Relaxed structures: P42/mnm TaO2(100) on Cmc21 Rb2Se3(110)

7 cells of TaO2(100) on 2 of Rb2Se3(110), with [012] along [001]; the film is strained by +4.3% and +2.0% in the plane and −4.7% along its normal. The learned potential PET-MAD placed the film on the substrate, for up to three pairs of terminations. DFT then relaxed up to 6 Å on each side of the interface, with the rest of the substrate held and the rest of the film rigid, and the same atoms of each slab alone.

The interface (70 O, 32 Rb, 48 Se and 35 Ta atoms), relaxed in r2SCAN+rVV10:
185
Lattice="0 7.8804 0 -13.3412 0 0 0 0 51.2" pbc="T T F"
Se -11.303 0.954 6.769
Se -4.633 0.954 6.769
Rb -7.981 0.151 6.924
Rb -1.31 0.151 6.924
Se -12.53 2.461 8.12
Se -5.859 2.461 8.12
Se -8.213 5.167 8.942
Se -1.543 5.167 8.942
Rb -11.589 6.047 8.873
Rb -4.918 6.047 8.873
Se -13.187 1.2 10.031
Se -6.516 1.2 10.031
Rb -9.803 2.198 10.051
Rb -3.133 2.198 10.051
Se -8.811 6.537 10.809
Se -2.14 6.537 10.809
Se -10.351 5.165 12.032
Se -3.681 5.165 12.032
Rb -6.987 3.94 12.153
Rb -0.316 3.94 12.153
Rb -12.291 0 13.139
Rb -5.621 0 13.139
Se -8.927 1.224 13.261
Se -2.256 1.224 13.261
Se -10.45 2.616 14.468
Se -3.78 2.616 14.468
Rb -9.449 6.161 15.191
Rb -2.779 6.161 15.191
Se -12.732 5.165 15.33
Se -6.061 5.165 15.33
Se -11.116 1.224 16.294
Se -4.445 1.224 16.294
Rb -7.728 2.221 16.433
Rb -1.057 2.221 16.433
Se -6.726 6.556 17.156
Se -0.056 6.556 17.156
Se -8.25 5.165 18.363
Se -1.579 5.165 18.363
Rb -11.556 3.94 18.484
Rb -4.886 3.94 18.484
Rb -10.19 0 19.47
Rb -3.519 0 19.47
Se -6.826 1.224 19.592
Se -0.155 1.224 19.592
Se -8.349 2.616 20.799
Se -1.679 2.616 20.799
Rb -7.348 6.161 21.522
Rb -0.677 6.161 21.522
Se -10.63 5.165 21.661
Se -3.96 5.165 21.661
Se -9.015 1.224 22.625
Se -2.344 1.224 22.625
Rb -12.297 2.221 22.764
Rb -5.627 2.221 22.764
Se -11.296 6.556 23.487
Se -4.625 6.556 23.487
Se -12.819 5.165 24.694
Se -6.149 5.165 24.694
Rb -9.455 3.94 24.815
Rb -2.784 3.94 24.815
Rb -8.089 0 25.801
Rb -1.418 0 25.801
Se -11.395 1.224 25.923
Se -4.724 1.224 25.923
Se -12.928 2.56 27.156
Se -6.224 2.565 27.226
Rb -11.958 6.248 27.663
Rb -5.163 6.239 27.684
Se -8.547 5.127 27.822
Se -2.194 5.057 28.481
Se -0.331 1.089 28.879
Se -6.894 1.131 28.99
Rb -10.163 1.689 29.602
Rb -3.612 1.916 29.593
Se -9.785 5.14 29.828
Rb -13.05 4.122 30.29
Se -2.542 6.546 30.308
Rb -6.774 5.931 30.763
Se -4.191 4.137 32.089
O -13.276 2.367 32.462
O -10.513 0.651 32.595
O -7.224 3.756 32.591
O -0.81 5.189 32.63
O -5.233 1.262 32.668
Se -10.708 3.786 32.687
O -3.057 7.657 32.731
O -8.667 6.251 32.79
Ta -2.557 5.855 32.951
Ta -11.939 1.602 33.64
Ta -5.938 2.784 33.586
Ta -0.273 3.755 33.833
Ta -9.806 7.284 33.823
Ta -8.51 4.539 33.942
Ta -4.395 0.182 34.14
O -3.944 6.146 34.503
O -11.749 7.519 34.528
O -2.116 3.944 34.59
O -7.626 3.006 34.839
O -1.231 6.945 34.829
O -8.686 0.439 34.941
O -5.974 1.132 34.91
O -0.309 1.988 34.861
O -7.12 5.731 34.909
O -9.858 5.681 34.979
O -3.205 1.324 35.088
O -4.951 3.638 35.053
O -12.599 4.783 35.103
O -10.892 2.196 35.17
Ta -5.312 5.604 35.891
Ta -1.295 0.733 35.956
Ta -9.026 2.231 36.047
Ta -10.781 4.184 35.955
Ta -12.887 6.667 35.967
Ta -6.935 7.612 35.963
Ta -3.209 3.264 36.05
O -3.444 4.954 37.007
O -12.949 0.47 37.123
O -1.625 2.754 37.097
O -11.131 6.163 37.113
O -7.262 1.592 37.164
O -9.203 3.969 37.182
O -5.284 7.227 37.157
O -6.274 4.468 37.346
O -0.585 5.515 37.311
O -8.186 6.697 37.345
O -10.053 1.066 37.407
O -4.356 2.16 37.352
O -12.008 3.305 37.378
O -2.507 7.836 37.358
Ta -4.205 0.389 38.376
Ta -11.829 1.514 38.376
Ta -6.111 2.64 38.376
Ta -0.394 3.766 38.376
Ta -8.017 4.892 38.376
Ta -2.3 6.018 38.376
Ta -9.923 7.143 38.376
O -5.93 0.852 39.447
O -0.212 1.978 39.447
O -7.836 3.103 39.447
O -2.118 4.229 39.447
O -9.742 5.355 39.447
O -4.024 6.481 39.447
O -11.648 7.606 39.447
O -8.829 0.253 39.739
O -3.111 1.379 39.739
O -10.735 2.505 39.739
O -5.017 3.631 39.739
O -12.64 4.756 39.739
O -6.923 5.882 39.739
O -1.205 7.008 39.739
Ta -1.325 0.969 40.73
Ta -8.949 2.095 40.73
Ta -3.231 3.221 40.73
Ta -10.855 4.347 40.73
Ta -5.137 5.472 40.73
Ta -12.761 6.598 40.73
Ta -7.043 7.724 40.73
O -12.919 0.526 41.837
O -7.202 1.652 41.837
O -1.484 2.777 41.837
O -9.108 3.903 41.837
O -3.39 5.029 41.837
O -11.014 6.155 41.837
O -5.296 7.281 41.837
O -2.34 0.051 42.253
O -9.963 1.177 42.253
O -4.245 2.303 42.253
O -11.869 3.429 42.253
O -6.151 4.554 42.253
O -0.434 5.68 42.253
O -8.057 6.806 42.253
Ta -4.202 0.394 43.036
Ta -11.825 1.519 43.036
Ta -6.108 2.645 43.036
Ta -0.39 3.771 43.036
Ta -8.014 4.897 43.036
Ta -2.296 6.022 43.036
Ta -9.92 7.148 43.036
O -11.148 0.164 44.249
O -5.43 1.29 44.249
O -13.053 2.416 44.249
O -7.336 3.542 44.249
O -1.618 4.668 44.249
O -9.242 5.793 44.249
O -3.524 6.919 44.249

The strained slab of P42/mnm TaO2(100) alone (70 O and 35 Ta atoms), relaxed in r2SCAN+rVV10:
105
Lattice="0 7.8804 0 -13.3412 0 0 0 0 25.6" pbc="T T F"
O -6.759 3.839 6.861
O -12.368 2.482 7.035
O -1.064 4.914 7.032
O -4.651 1.651 7.073
O -10.357 0.471 7.207
O -8.163 6.299 7.201
O -2.805 7.173 7.157
Ta -6.15 2.547 8.131
Ta -0.128 3.634 8.051
Ta -3.989 0.326 8.187
Ta -9.47 7.09 8.273
Ta -11.925 1.032 8.393
Ta -7.648 4.741 8.38
Ta -2.426 5.597 8.397
O -4.236 6.307 8.917
O -0.292 1.868 9.028
O -7.928 2.765 8.972
O -1.884 3.737 8.987
O -9.587 5.126 8.966
O -5.823 0.631 9.135
O -11.332 7.104 9.081
O -4.809 3.277 9.284
O -12.423 4.621 9.268
O -2.887 1.182 9.438
O -10.875 2.17 9.434
O -1.272 6.595 9.436
O -8.508 0.189 9.557
O -6.722 5.838 9.606
Ta -1.055 0.625 10.433
Ta -10.69 4.081 10.418
Ta -4.842 5.066 10.397
Ta -12.708 6.505 10.419
Ta -9.049 2.069 10.495
Ta -3.117 3.114 10.46
Ta -6.667 7.742 10.783
O -7.274 1.635 11.473
O -1.281 2.522 11.486
O -8.983 3.831 11.517
O -10.867 5.945 11.473
O -5.029 6.869 11.456
O -12.717 0.306 11.58
O -3.22 4.863 11.599
O -0.379 5.358 11.75
O -9.964 0.814 11.754
O -4.096 2.088 11.826
O -11.848 3.177 11.812
O -6.096 4.225 11.757
O -2.281 7.644 11.783
O -7.909 6.637 11.875
Ta -4.029 0.207 12.823
Ta -11.653 1.333 12.823
Ta -5.935 2.458 12.823
Ta -0.218 3.584 12.823
Ta -7.841 4.71 12.823
Ta -2.123 5.836 12.823
Ta -9.747 6.961 12.823
O -5.754 0.67 13.894
O -0.036 1.796 13.894
O -7.66 2.922 13.894
O -1.942 4.047 13.894
O -9.566 5.173 13.894
O -3.848 6.299 13.894
O -11.472 7.425 13.894
O -8.652 0.071 14.187
O -2.935 1.197 14.187
O -10.558 2.323 14.187
O -4.841 3.449 14.187
O -12.464 4.574 14.187
O -6.747 5.7 14.187
O -1.029 6.826 14.187
Ta -1.149 0.787 15.177
Ta -8.773 1.913 15.177
Ta -3.055 3.039 15.177
Ta -10.679 4.165 15.177
Ta -4.961 5.29 15.177
Ta -12.585 6.416 15.177
Ta -6.867 7.542 15.177
O -12.743 0.344 16.284
O -7.026 1.47 16.284
O -1.308 2.596 16.284
O -8.932 3.721 16.284
O -3.214 4.847 16.284
O -10.837 5.973 16.284
O -5.12 7.099 16.284
O -9.787 0.995 16.7
O -4.069 2.121 16.7
O -11.693 3.247 16.7
O -5.975 4.372 16.7
O -0.258 5.498 16.7
O -7.881 6.624 16.7
O -2.163 7.75 16.7
Ta -4.026 0.212 17.483
Ta -11.649 1.337 17.483
Ta -5.932 2.463 17.483
Ta -0.214 3.589 17.483
Ta -7.838 4.715 17.483
Ta -2.12 5.841 17.483
Ta -9.743 6.966 17.483
O -5.254 1.108 18.697
O -12.877 2.234 18.697
O -7.16 3.36 18.697
O -1.442 4.486 18.697
O -9.066 5.611 18.697
O -3.348 6.737 18.697
O -10.971 7.863 18.697
